Relaxed structures from a DFT study of Mg on Al's site at the 1/2⟨110⟩ edge dislocation in Al (Fm-3m)

They can include metastable forms and reference structures, such as a clean host or a free molecule. Learned potentials proposed many of the starting structures, and made any amorphous part.

The defect in the dipole's cell (Al743Mg), relaxed in PBEsol with the first 504 atoms held:
744
Lattice="44.2214 0 0 0.0733 27.8419 2.4589 0 0 9.8355" pbc="T T T"
Al 5.705 1.381 0.748
Al 17.616 1.38 0.744
Al 8.663 1.494 0.717
Al 11.652 1.538 0.703
Al 14.649 1.497 0.713
Al 29.39 0.795 0.841
Al 26.454 0.918 0.82
Al 23.516 1.069 0.798
Al 44.054 1.094 0.795
Al 2.763 1.239 0.775
Al 20.571 1.227 0.774
Al 29.549 7.71 0.784
Al 32.38 7.662 0.786
Al 35.214 7.672 0.785
Al 38.047 7.735 0.78
Al 26.724 7.805 0.781
Al 40.875 7.838 0.775
Al 23.913 7.932 0.781
Al 43.688 7.966 0.775
Al 2.254 8.104 0.787
Al 21.132 8.079 0.795
Al 18.395 8.247 0.841
Al 4.997 8.258 0.827
Al 7.69 8.405 0.917
Al 15.707 8.394 0.939
Al 10.361 8.413 1.019
Al 13.035 8.398 1.031
Al 7.086 3.719 1.524
Al 16.238 3.718 1.517
Al 10.112 3.793 1.476
Al 13.195 3.79 1.47
Al 33.798 3.027 1.644
Al 27.994 3.139 1.628
Al 30.898 3.052 1.641
Al 36.697 3.073 1.636
Al 39.597 3.172 1.621
Al 25.085 3.265 1.61
Al 42.499 3.298 1.605
Al 1.188 3.435 1.587
Al 22.164 3.411 1.589
Al 4.118 3.578 1.564
Al 19.221 3.568 1.561
Al 30.992 10.008 1.591
Al 28.193 10.083 1.593
Al 25.406 10.202 1.598
Al 0.751 10.38 1.605
Al 22.637 10.352 1.61
Al 3.505 10.539 1.625
Al 19.889 10.521 1.634
Al 25.61 17.272 1.602
Al 22.864 17.443 1.628
Al 20.097 17.596 1.641
Al 6.101 17.719 1.649
Al 17.312 17.719 1.646
Al 8.904 17.8 1.65
Al 11.71 17.828 1.65
Al 14.514 17.8 1.649
Al 6.241 10.697 1.658
Al 17.155 10.689 1.668
Al 8.977 10.79 1.696
Al 11.7 10.8 1.716
Al 14.421 10.78 1.704
Al 11.655 6.036 2.095
Al 8.524 6.027 2.199
Al 14.783 6.018 2.173
Al 5.454 5.922 2.335
Al 17.883 5.912 2.322
Al 32.364 5.342 2.441
Al 29.497 5.393 2.436
Al 35.23 5.352 2.439
Al 38.097 5.42 2.431
Al 26.625 5.492 2.425
Al 40.967 5.527 2.42
Al 23.745 5.62 2.411
Al 43.842 5.652 2.407
Al 2.512 5.784 2.388
Al 20.845 5.761 2.386
Al 26.855 12.482 2.41
Al 24.095 12.63 2.425
Al 21.346 12.799 2.448
Al 24.37 19.717 2.442
Al 22.008 26.727 2.445
Al 4.394 26.88 2.424
Al 19.069 26.879 2.423
Al 7.321 27.003 2.404
Al 16.133 27.007 2.401
Al 4.802 12.976 2.467
Al 18.598 12.964 2.473
Al 7.563 13.094 2.491
Al 10.326 13.146 2.512
Al 13.083 13.143 2.515
Al 15.841 13.085 2.497
Al 21.592 19.866 2.459
Al 18.784 19.995 2.46
Al 7.463 20.091 2.46
Al 10.297 20.148 2.455
Al 13.13 20.15 2.454
Al 15.961 20.096 2.456
Al 27.911 26.417 2.5
Al 24.955 26.569 2.469
Al 22.045 1.147 3.245
Al 1.297 1.166 3.244
Al 4.233 1.311 3.221
Al 19.095 1.305 3.219
Al 7.181 1.444 3.191
Al 16.135 1.446 3.186
Al 10.153 1.526 3.166
Al 13.155 1.528 3.164
Al 30.964 7.679 3.245
Al 33.797 7.66 3.245
Al 36.631 7.697 3.241
Al 28.135 7.753 3.241
Al 39.463 7.782 3.236
Al 25.316 7.866 3.239
Al 42.284 7.9 3.233
Al 0.865 8.034 3.237
Al 22.517 8.003 3.244
Al 25.527 14.91 3.235
Al 30.859 0.752 3.307
Al 27.922 0.852 3.29
Al 24.986 0.992 3.268
Al 3.632 8.179 3.261
Al 19.757 8.16 3.271
Al 6.349 8.34 3.325
Al 17.047 8.333 3.343
Al 22.78 15.08 3.26
Al 20.027 15.244 3.281
Al 6.145 15.385 3.292
Al 17.263 15.379 3.293
Al 8.927 15.467 3.3
Al 11.709 15.494 3.305
Al 14.488 15.464 3.302
Al 26.151 21.96 3.344
Al 23.22 22.108 3.301
Al 20.329 22.245 3.282
Al 5.983 22.359 3.272
Al 8.851 22.444 3.263
Al 14.583 22.448 3.261
Al 17.453 22.364 3.269
Al 11.717 22.477 3.258
Al 9.027 8.428 3.433
Al 11.697 8.394 3.499
Al 14.37 8.41 3.452
Al 11.652 3.796 3.923
Al 2.65 3.506 4.036
Al 20.697 3.488 4.035
Al 17.735 3.647 4
Al 5.596 3.651 4.005
Al 8.59 3.769 3.958
Al 14.726 3.768 3.95
Al 32.348 3.03 4.102
Al 35.247 3.042 4.1
Al 29.447 3.089 4.094
Al 38.147 3.118 4.088
Al 26.541 3.199 4.078
Al 41.047 3.233 4.072
Al 23.627 3.337 4.059
Al 43.952 3.366 4.055
Al 29.592 10.04 4.051
Al 26.798 10.138 4.054
Al 24.019 10.274 4.062
Al 21.261 10.434 4.079
Al 2.13 10.458 4.072
Al 4.874 10.62 4.099
Al 18.521 10.609 4.109
Al 15.787 10.747 4.146
Al 7.609 10.757 4.136
Al 24.239 17.359 4.075
Al 21.483 17.522 4.095
Al 18.706 17.662 4.103
Al 7.502 17.765 4.108
Al 10.307 17.821 4.109
Al 13.113 17.821 4.108
Al 15.914 17.766 4.107
Al 24.828 24.307 4.126
Al 21.895 24.46 4.102
Al 4.472 24.598 4.084
Al 18.979 24.6 4.082
Al 7.372 24.71 4.068
Al 16.072 24.715 4.065
Al 10.271 24.779 4.057
Al 13.17 24.782 4.056
Al 10.341 10.801 4.169
Al 13.059 10.794 4.173
Al 10.096 6.039 4.586
Al 13.213 6.032 4.57
Al 6.968 5.985 4.738
Al 16.353 5.978 4.715
Al 19.376 5.836 4.822
Al 3.973 5.853 4.828
Al 11.724 27.094 4.846
Al 33.797 5.339 4.899
Al 28.062 5.438 4.89
Al 30.931 5.361 4.898
Al 36.663 5.38 4.894
Al 39.532 5.47 4.885
Al 25.187 5.554 4.878
Al 42.403 5.588 4.873
Al 1.063 5.718 4.858
Al 22.299 5.689 4.859
Al 28.239 12.423 4.863
Al 25.473 12.552 4.875
Al 22.72 12.714 4.894
Al 3.424 12.899 4.914
Al 19.973 12.884 4.919
Al 6.181 13.042 4.938
Al 17.221 13.032 4.944
Al 25.742 19.634 4.881
Al 22.986 19.793 4.912
Al 20.191 19.933 4.919
Al 6.047 20.046 4.921
Al 17.374 20.05 4.917
Al 8.88 20.126 4.916
Al 14.546 20.129 4.914
Al 11.713 20.156 4.913
Al 26.432 26.49 4.943
Al 23.481 26.648 4.915
Al 2.931 26.811 4.892
Al 20.538 26.804 4.893
Al 5.857 26.946 4.872
Al 17.601 26.947 4.871
Al 8.787 27.05 4.854
Al 14.664 27.054 4.852
Al 8.945 13.128 4.961
Al 14.462 13.121 4.967
Al 11.705 13.151 4.976
Al 8.663 1.494 5.635
Al 11.652 1.538 5.621
Al 14.649 1.497 5.631
Al 26.454 0.919 5.738
Al 23.516 1.069 5.716
Al 44.054 1.094 5.713
Al 2.763 1.239 5.692
Al 20.571 1.227 5.692
Al 5.705 1.381 5.666
Al 17.616 1.38 5.662
Al 29.549 7.71 5.702
Al 32.38 7.662 5.704
Al 35.214 7.672 5.702
Al 38.047 7.735 5.698
Al 26.724 7.805 5.698
Al 40.875 7.838 5.693
Al 23.913 7.932 5.698
Al 43.688 7.966 5.693
Al 2.254 8.104 5.704
Al 21.132 8.079 5.712
Al 4.997 8.258 5.745
Al 26.903 14.833 5.681
Al 24.154 14.994 5.707
Al 21.405 15.164 5.73
Al 4.758 15.325 5.746
Al 18.647 15.317 5.747
Al 21.772 22.178 5.749
Al 18.89 22.308 5.734
Al 7.418 22.407 5.726
Al 16.018 22.412 5.723
Al 10.284 22.468 5.719
Al 13.15 22.47 5.718
Al 29.39 0.795 5.759
Al 18.395 8.247 5.759
Al 7.69 8.405 5.835
Al 7.536 15.433 5.756
Al 15.876 15.428 5.757
Al 10.318 15.488 5.762
Al 13.099 15.486 5.763
Al 24.678 22.036 5.776
Al 10.361 8.413 5.937
Al 13.035 8.397 5.948
Al 15.707 8.394 5.856
Al 7.086 3.719 6.442
Al 16.238 3.718 6.435
Al 10.112 3.792 6.393
Al 13.195 3.789 6.388
Al 27.994 3.139 6.546
Al 39.597 3.172 6.539
Al 25.085 3.265 6.528
Al 42.499 3.298 6.522
Al 1.188 3.435 6.505
Al 22.164 3.411 6.507
Al 4.118 3.578 6.481
Al 19.221 3.568 6.479
Al 30.992 10.008 6.509
Al 28.193 10.083 6.511
Al 25.406 10.202 6.516
Al 0.751 10.38 6.522
Al 22.637 10.352 6.528
Al 3.505 10.539 6.543
Al 25.61 17.272 6.52
Al 22.864 17.443 6.545
Al 20.435 24.532 6.55
Al 5.922 24.658 6.534
Al 17.525 24.662 6.532
Al 8.822 24.752 6.52
Al 11.72 24.79 6.514
Al 14.621 24.756 6.518
Al 33.798 3.027 6.561
Al 30.898 3.052 6.558
Al 36.697 3.073 6.554
Al 19.889 10.521 6.552
Al 6.241 10.697 6.576
Al 17.155 10.689 6.586
Al 8.977 10.79 6.614
Al 11.7 10.8 6.634
Al 14.421 10.78 6.622
Al 20.097 17.596 6.559
Al 6.101 17.719 6.567
Al 17.312 17.719 6.564
Al 8.904 17.8 6.567
Al 11.71 17.828 6.567
Al 14.514 17.8 6.566
Al 26.307 24.227 6.601
Al 23.359 24.385 6.572
Al 11.655 6.036 7.013
Al 8.525 6.027 7.116
Al 14.782 6.018 7.09
Al 17.883 5.912 7.24
Al 38.097 5.42 7.349
Al 26.625 5.492 7.343
Al 40.967 5.527 7.338
Al 23.745 5.62 7.328
Al 43.842 5.652 7.325
Al 2.512 5.784 7.306
Al 20.845 5.761 7.304
Al 5.454 5.922 7.253
Al 26.855 12.481 7.327
Al 24.095 12.63 7.343
Al 4.394 26.88 7.342
Al 19.069 26.879 7.341
Al 7.321 27.003 7.321
Al 16.133 27.007 7.319
Al 10.255 27.081 7.307
Al 13.195 27.084 7.307
Al 32.364 5.342 7.358
Al 29.497 5.393 7.354
Al 35.23 5.352 7.356
Al 21.346 12.799 7.365
Al 4.802 12.976 7.385
Al 18.598 12.964 7.391
Al 7.563 13.094 7.408
Al 10.326 13.146 7.43
Al 13.083 13.143 7.433
Al 15.841 13.085 7.415
Al 24.37 19.717 7.36
Al 21.592 19.866 7.376
Al 18.784 19.995 7.377
Al 7.463 20.091 7.377
Al 10.297 20.148 7.373
Al 13.13 20.15 7.372
Al 15.961 20.096 7.374
Al 27.911 26.417 7.418
Al 24.955 26.569 7.387
Al 22.008 26.727 7.363
Al 4.233 1.311 8.139
Al 19.095 1.305 8.136
Al 7.181 1.444 8.108
Al 16.135 1.446 8.104
Al 10.153 1.526 8.083
Al 13.154 1.528 8.081
Al 30.859 0.752 8.224
Al 27.922 0.852 8.207
Al 24.986 0.992 8.185
Al 22.045 1.147 8.163
Al 1.297 1.166 8.161
Al 30.964 7.68 8.162
Al 33.797 7.66 8.162
Al 36.631 7.697 8.159
Al 28.135 7.753 8.158
Al 39.463 7.782 8.153
Al 25.316 7.866 8.156
Al 42.284 7.9 8.15
Al 0.865 8.034 8.155
Al 22.518 8.003 8.161
Al 3.632 8.179 8.178
Al 19.757 8.159 8.188
Al 6.349 8.34 8.242
Al 25.527 14.91 8.153
Al 22.78 15.08 8.178
Al 20.027 15.244 8.198
Al 6.145 15.385 8.21
Al 17.263 15.379 8.211
Al 8.927 15.467 8.218
Al 11.709 15.494 8.223
Al 14.488 15.464 8.22
Al 23.22 22.108 8.219
Al 20.329 22.245 8.2
Al 5.983 22.359 8.19
Al 8.851 22.444 8.18
Al 14.583 22.448 8.178
Al 17.453 22.364 8.187
Al 11.717 22.477 8.176
Al 17.047 8.334 8.26
Al 26.151 21.96 8.262
Al 9.026 8.428 8.35
Al 11.697 8.394 8.416
Al 14.37 8.41 8.369
Al 11.652 3.796 8.841
Al 17.735 3.647 8.917
Al 5.597 3.651 8.922
Al 8.59 3.769 8.875
Al 14.726 3.768 8.867
Al 32.348 3.03 9.02
Al 35.247 3.042 9.017
Al 29.447 3.089 9.011
Al 38.147 3.118 9.005
Al 26.541 3.199 8.996
Al 41.047 3.233 8.989
Al 23.627 3.337 8.976
Al 43.952 3.366 8.972
Al 2.649 3.506 8.953
Al 20.697 3.488 8.953
Al 29.592 10.04 8.968
Al 26.798 10.138 8.971
Al 24.019 10.274 8.979
Al 21.261 10.434 8.996
Al 2.13 10.458 8.99
Al 4.874 10.62 9.017
Al 18.522 10.609 9.026
Al 24.239 17.359 8.993
Al 21.483 17.522 9.012
Al 18.706 17.662 9.021
Al 7.502 17.765 9.025
Al 10.307 17.821 9.026
Al 13.113 17.821 9.025
Al 15.914 17.766 9.024
Al 24.828 24.307 9.044
Al 21.895 24.46 9.019
Al 4.472 24.598 9.001
Al 18.979 24.6 8.999
Al 7.372 24.71 8.985
Al 16.072 24.715 8.983
Al 10.271 24.779 8.975
Al 13.17 24.782 8.974
Al 15.787 10.747 9.063
Al 7.609 10.757 9.053
Al 10.341 10.801 9.086
Al 13.059 10.794 9.09
Al 10.095 6.039 9.503
Al 13.213 6.032 9.488
Al 16.352 5.978 9.631
Al 19.376 5.836 9.739
Al 3.973 5.853 9.745
Al 6.968 5.985 9.654
Al 33.797 5.339 9.816
Al 28.062 5.438 9.807
Al 30.931 5.361 9.815
Al 36.663 5.38 9.811
Al 39.532 5.47 9.802
Al 25.187 5.554 9.795
Al 42.403 5.588 9.79
Al 1.063 5.718 9.775
Al 22.299 5.689 9.777
Al 28.239 12.423 9.78
Al 25.473 12.552 9.792
Al 22.72 12.714 9.812
Al 3.424 12.899 9.832
Al 19.973 12.884 9.837
Al 25.742 19.634 9.798
Al 22.986 19.793 9.829
Al 20.191 19.933 9.836
Al 6.047 20.046 9.838
Al 17.374 20.05 9.834
Al 8.88 20.126 9.833
Al 14.546 20.129 9.831
Al 11.713 20.156 9.83
Al 23.481 26.648 9.833
Al 2.931 26.811 9.81
Al 20.538 26.804 9.81
Al 5.857 26.946 9.79
Al 17.601 26.948 9.788
Al 8.787 27.05 9.771
Al 11.724 27.094 9.764
Al 14.664 27.054 9.77
Al 6.181 13.042 9.855
Al 17.221 13.032 9.861
Al 8.945 13.128 9.878
Al 14.462 13.122 9.884
Al 11.705 13.151 9.893
Al 26.432 26.49 9.86
Al 26.903 14.833 10.599
Al 24.154 14.994 10.624
Al 21.405 15.164 10.648
Al 7.418 22.407 10.643
Al 16.018 22.412 10.64
Al 10.284 22.468 10.636
Al 13.15 22.47 10.635
Al 4.758 15.325 10.664
Al 18.647 15.317 10.664
Al 7.536 15.433 10.673
Al 15.876 15.428 10.674
Al 10.318 15.488 10.68
Al 13.099 15.486 10.681
Al 24.677 22.036 10.693
Al 21.772 22.178 10.667
Al 18.89 22.308 10.651
Al 17.525 24.662 11.449
Al 8.822 24.751 11.437
Al 11.72 24.79 11.431
Al 14.621 24.756 11.435
Al 26.307 24.227 11.519
Al 23.359 24.385 11.489
Al 20.435 24.532 11.468
Al 5.922 24.658 11.452
Al 10.255 27.081 12.225
Al 13.195 27.084 12.224
Al 35.267 0.744 0.848
Al 38.204 0.829 0.833
Al 41.133 0.957 0.814
Al 32.327 0.727 0.852
Al 31.065 17.027 1.534
Al 33.776 16.992 1.525
Al 36.508 17.015 1.546
Al 33.796 9.987 1.591
Al 36.603 10.023 1.591
Al 39.406 10.109 1.591
Al 42.198 10.234 1.595
Al 28.337 17.107 1.567
Al 39.263 17.126 1.583
Al 42.005 17.287 1.616
Al 0.535 17.452 1.637
Al 3.31 17.597 1.646
Al 32.425 19.417 2.207
Al 35.065 19.36 2.232
Al 29.766 19.412 2.284
Mg 37.784 19.484 2.348
Al 32.403 12.322 2.395
Al 35.185 12.331 2.397
Al 29.626 12.375 2.4
Al 37.968 12.393 2.404
Al 40.745 12.508 2.413
Al 43.511 12.656 2.427
Al 2.047 12.818 2.445
Al 27.093 19.545 2.389
Al 40.543 19.569 2.42
Al 1.471 26.739 2.443
Al 43.267 19.727 2.455
Al 1.827 19.866 2.466
Al 4.637 19.991 2.464
Al 30.881 26.307 2.529
Al 33.879 26.28 2.536
Al 36.865 26.342 2.518
Al 39.832 26.463 2.489
Al 42.766 26.596 2.462
Al 31.035 14.682 3.19
Al 33.791 14.659 3.187
Al 36.554 14.692 3.203
Al 28.278 14.766 3.21
Al 39.321 14.785 3.224
Al 42.077 14.937 3.247
Al 33.797 0.725 3.31
Al 36.736 0.781 3.299
Al 39.668 0.89 3.282
Al 42.596 1.026 3.265
Al 0.613 15.096 3.266
Al 3.373 15.253 3.281
Al 41.569 21.986 3.326
Al 0.241 22.114 3.298
Al 3.116 22.243 3.283
Al 38.608 21.924 3.432
Al 35.533 21.745 3.517
Al 29.2 21.824 3.469
Al 32.347 21.779 3.599
Al 32.393 9.989 4.05
Al 35.199 9.997 4.049
Al 38.005 10.06 4.05
Al 32.427 17.01 3.987
Al 35.148 17.01 3.993
Al 29.703 17.054 4.008
Al 37.885 17.066 4.036
Al 26.973 17.183 4.044
Al 40.804 10.168 4.051
Al 43.588 10.305 4.057
Al 40.622 17.221 4.064
Al 43.373 17.374 4.088
Al 1.919 17.527 4.102
Al 4.703 17.662 4.107
Al 42.882 24.331 4.121
Al 1.573 24.467 4.101
Al 30.816 24.037 4.214
Al 33.915 24.002 4.222
Al 27.797 24.148 4.163
Al 36.942 24.075 4.197
Al 39.959 24.21 4.154
Al 31.105 19.406 4.692
Al 33.773 19.402 4.671
Al 36.438 19.368 4.803
Al 28.437 19.461 4.8
Al 31.014 12.342 4.856
Al 33.793 12.319 4.854
Al 36.577 12.354 4.859
Al 39.358 12.443 4.867
Al 42.13 12.58 4.878
Al 0.669 12.737 4.894
Al 39.146 19.525 4.861
Al 41.879 19.657 4.903
Al 0.426 19.798 4.921
Al 3.228 19.931 4.925
Al 41.305 26.533 4.938
Al 44.231 26.669 4.912
Al 32.384 26.275 4.991
Al 35.373 26.302 4.987
Al 29.395 26.353 4.976
Al 38.35 26.394 4.96
Al 32.413 14.665 5.644
Al 38.203 0.83 5.749
Al 41.132 0.955 5.732
Al 29.657 14.717 5.658
Al 35.171 14.668 5.652
Al 37.938 14.729 5.672
Al 40.699 14.86 5.693
Al 43.455 15.016 5.716
Al 1.992 15.177 5.734
Al 1.68 22.179 5.749
Al 4.55 22.304 5.737
Al 32.328 0.727 5.77
Al 35.267 0.743 5.765
Al 40.102 21.928 5.824
Al 43.018 22.051 5.77
Al 37.04 21.807 5.936
Al 27.654 21.885 5.851
Al 30.774 21.791 6.009
Al 33.917 21.771 6.036
Al 33.787 17.009 6.445
Al 33.796 9.986 6.508
Al 36.603 10.023 6.509
Al 39.406 10.109 6.51
Al 42.198 10.233 6.512
Al 31.07 17.028 6.452
Al 36.515 17.021 6.477
Al 28.34 17.108 6.485
Al 39.255 17.141 6.505
Al 41.997 17.297 6.534
Al 0.532 17.453 6.554
Al 3.308 17.598 6.564
Al 29.297 24.08 6.649
Al 38.455 24.126 6.627
Al 41.422 24.264 6.597
Al 0.119 24.399 6.569
Al 3.023 24.534 6.551
Al 32.359 24.017 6.684
Al 35.43 24.034 6.674
Al 32.443 19.422 7.122
Al 29.775 19.412 7.202
Al 35.112 19.387 7.172
Al 32.403 12.324 7.313
Al 35.185 12.33 7.315
Al 29.626 12.375 7.317
Al 37.968 12.392 7.322
Al 40.745 12.507 7.331
Al 43.512 12.656 7.343
Al 37.796 19.431 7.267
Al 27.095 19.545 7.306
Al 40.507 19.58 7.331
Al 2.048 12.817 7.362
Al 43.255 19.729 7.372
Al 1.823 19.865 7.383
Al 4.636 19.991 7.382
Al 30.884 26.305 7.444
Al 36.866 26.344 7.43
Al 39.827 26.457 7.407
Al 42.769 26.598 7.383
Al 1.472 26.74 7.361
Al 33.878 26.281 7.452
Al 31.036 14.683 8.107
Al 33.793 14.662 8.103
Al 36.555 14.691 8.121
Al 28.278 14.766 8.128
Al 39.319 14.789 8.139
Al 33.797 0.725 8.229
Al 36.737 0.779 8.218
Al 39.669 0.89 8.199
Al 42.595 1.024 8.181
Al 42.078 14.933 8.163
Al 0.612 15.096 8.183
Al 3.373 15.253 8.199
Al 0.24 22.114 8.216
Al 3.115 22.242 8.201
Al 38.591 21.857 8.311
Al 41.559 21.981 8.251
Al 29.199 21.823 8.386
Al 32.348 21.782 8.51
Al 35.449 21.79 8.454
Al 32.428 17.015 8.901
Al 35.148 17.015 8.914
Al 29.705 17.056 8.925
Al 37.884 17.075 8.948
Al 32.394 9.99 8.967
Al 35.199 9.997 8.967
Al 38.005 10.059 8.968
Al 40.804 10.167 8.969
Al 43.588 10.305 8.975
Al 26.973 17.183 8.961
Al 40.629 17.207 8.975
Al 43.375 17.373 9.004
Al 1.918 17.527 9.019
Al 4.704 17.662 9.024
Al 42.881 24.327 9.04
Al 1.572 24.467 9.018
Al 30.819 24.037 9.13
Al 33.892 24.025 9.149
Al 27.796 24.148 9.082
Al 36.952 24.079 9.096
Al 39.942 24.189 9.069
Al 31.105 19.408 9.61
Al 33.769 19.413 9.583
Al 36.444 19.412 9.656
Al 28.436 19.46 9.717
Al 39.165 19.485 9.731
Al 31.013 12.341 9.773
Al 33.793 12.318 9.771
Al 36.576 12.353 9.777
Al 39.358 12.444 9.785
Al 42.13 12.578 9.795
Al 0.67 12.736 9.811
Al 41.885 19.653 9.812
Al 0.428 19.798 9.839
Al 3.228 19.931 9.842
Al 44.23 26.668 9.83
Al 32.376 26.283 9.913
Al 35.378 26.301 9.905
Al 29.394 26.353 9.892
Al 38.35 26.397 9.877
Al 41.299 26.527 9.851
Al 29.657 14.717 10.575
Al 32.413 14.661 10.559
Al 35.171 14.664 10.568
Al 37.938 14.727 10.587
Al 40.7 14.855 10.611
Al 43.455 15.013 10.632
Al 1.992 15.176 10.651
Al 40.06 21.902 10.744
Al 43.011 22.047 10.687
Al 1.679 22.179 10.667
Al 4.551 22.304 10.654
Al 27.655 21.884 10.77
Al 37.028 21.866 10.806
Al 30.776 21.791 10.925
Al 33.898 21.778 10.974
Al 38.46 24.148 11.544
Al 41.414 24.256 11.507
Al 0.118 24.398 11.486
Al 3.023 24.534 11.468
Al 32.353 24.021 11.611
Al 35.427 24.037 11.593
Al 29.298 24.081 11.565
